Relaxed structures: PdN2

In PdN2, one Pd atom in 8 was replaced by Be, Ca or Sc. All runs used one cell of 24 atoms, in which the atoms and the lattice relaxed.

PdN2 (Pa-3), relaxed in r2SCAN-L (VASP):
{"group": "Pa-3", "cell": {"a": 5.086}, "sites": [["N", "8c", 0.0691, 0.5691, 0.9309], ["Pd", "4a", 0, 0, 0]]}

Be substituting for Pd in PdN2 (Pa-3), 1 in 8, relaxed in r2SCAN (VASP):
{"group": "R-3", "cell": {"a": 6.926, "c": 17.044}, "sites": [["Be", "3a", 0, 0, 0], ["N", "6c", 0, 0, 0.213], ["N", "6c", 0, 0, 0.2875], ["N", "18f", 0.0441, 0.5937, 0.2391], ["N", "18f", 0.0647, 0.5998, 0.7342], ["Pd", "3b", 0, 0, 0.5], ["Pd", "9d", 0, 0.5, 0.5], ["Pd", "9e", 0, 0.5, 0]]}

Be substituting for Pd in PdN2 (Pa-3), 1 in 8, relaxed in PBEsol (VASP):
{"group": "R-3", "cell": {"a": 6.793, "c": 16.713}, "sites": [["Be", "3a", 0, 0, 0], ["N", "6c", 0, 0, 0.2109], ["N", "6c", 0, 0, 0.2894], ["N", "18f", 0.0471, 0.5982, 0.2383], ["N", "18f", 0.0614, 0.792, 0.0676], ["Pd", "3b", 0, 0, 0.5], ["Pd", "9d", 0, 0.5, 0.5], ["Pd", "9e", 0, 0.5, 0]]}

Be substituting for Pd in PdN2 (Pa-3), 1 in 8, relaxed in r2SCAN-L (VASP):
{"group": "R-3", "cell": {"a": 7.009, "c": 17.213}, "sites": [["Be", "3a", 0, 0, 0], ["N", "6c", 0, 0, 0.2139], ["N", "6c", 0, 0, 0.2867], ["N", "18f", 0.0415, 0.5917, 0.2397], ["N", "18f", 0.0665, 0.5978, 0.7338], ["Pd", "3b", 0, 0, 0.5], ["Pd", "9d", 0, 0.5, 0.5], ["Pd", "9e", 0, 0.5, 0]]}

Ca substituting for Pd in PdN2 (Pa-3), 1 in 8, relaxed in r2SCAN (VASP):
{"group": "R-3", "cell": {"a": 7.244, "c": 17.491}, "sites": [["Ca", "3a", 0, 0, 0], ["N", "6c", 0, 0, 0.2143], ["N", "6c", 0, 0, 0.2841], ["N", "18f", 0.0294, 0.4334, 0.7418], ["N", "18f", 0.0543, 0.4652, 0.2363], ["Pd", "3b", 0, 0, 0.5], ["Pd", "9d", 0, 0.5, 0.5], ["Pd", "9e", 0, 0.5, 0]]}

Ca substituting for Pd in PdN2 (Pa-3), 1 in 8, relaxed in PBEsol (VASP):
{"group": "R-3", "cell": {"a": 7.121, "c": 17.242}, "sites": [["Ca", "3a", 0, 0, 0], ["N", "6c", 0, 0, 0.2133], ["N", "6c", 0, 0, 0.2853], ["N", "18f", 0.0292, 0.4306, 0.742], ["N", "18f", 0.0551, 0.4628, 0.2361], ["Pd", "3b", 0, 0, 0.5], ["Pd", "9d", 0, 0.5, 0.5], ["Pd", "9e", 0, 0.5, 0]]}

Ca substituting for Pd in PdN2 (Pa-3), 1 in 8, relaxed in r2SCAN-L (VASP):
{"group": "R-3", "cell": {"a": 7.297, "c": 17.633}, "sites": [["Ca", "3a", 0, 0, 0], ["N", "6c", 0, 0, 0.2147], ["N", "6c", 0, 0, 0.2838], ["N", "18f", 0.0305, 0.4359, 0.7416], ["N", "18f", 0.0539, 0.4649, 0.2365], ["Pd", "3b", 0, 0, 0.5], ["Pd", "9d", 0, 0.5, 0.5], ["Pd", "9e", 0, 0.5, 0]]}

Sc substituting for Pd in PdN2 (Pa-3), 1 in 8, relaxed in r2SCAN (VASP) (doubtful):
{"group": "R-3", "cell": {"a": 7.095, "c": 17.196}, "sites": [["N", "6c", 0, 0, 0.2137], ["N", "6c", 0, 0, 0.2857], ["N", "18f", 0.043, 0.4468, 0.7384], ["N", "18f", 0.0527, 0.4563, 0.2368], ["Pd", "3b", 0, 0, 0.5], ["Pd", "9d", 0, 0.5, 0.5], ["Pd", "9e", 0, 0.5, 0], ["Sc", "3a", 0, 0, 0]]}

Sc substituting for Pd in PdN2 (Pa-3), 1 in 8, relaxed in PBEsol (VASP):
{"group": "R-3", "cell": {"a": 6.939, "c": 16.925}, "sites": [["N", "6c", 0, 0, 0.2119], ["N", "6c", 0, 0, 0.2878], ["N", "18f", 0.0434, 0.4413, 0.7385], ["N", "18f", 0.0542, 0.4535, 0.2365], ["Pd", "3b", 0, 0, 0.5], ["Pd", "9d", 0, 0.5, 0.5], ["Pd", "9e", 0, 0.5, 0], ["Sc", "3a", 0, 0, 0]]}

Sc substituting for Pd in PdN2 (Pa-3), 1 in 8, relaxed in r2SCAN-L (VASP):
{"group": "R-3", "cell": {"a": 7.154, "c": 17.32}, "sites": [["N", "6c", 0, 0, 0.2141], ["N", "6c", 0, 0, 0.2854], ["N", "18f", 0.0442, 0.4495, 0.738], ["N", "18f", 0.0516, 0.4561, 0.237], ["Pd", "3b", 0, 0, 0.5], ["Pd", "9d", 0, 0.5, 0.5], ["Pd", "9e", 0, 0.5, 0], ["Sc", "3a", 0, 0, 0]]}
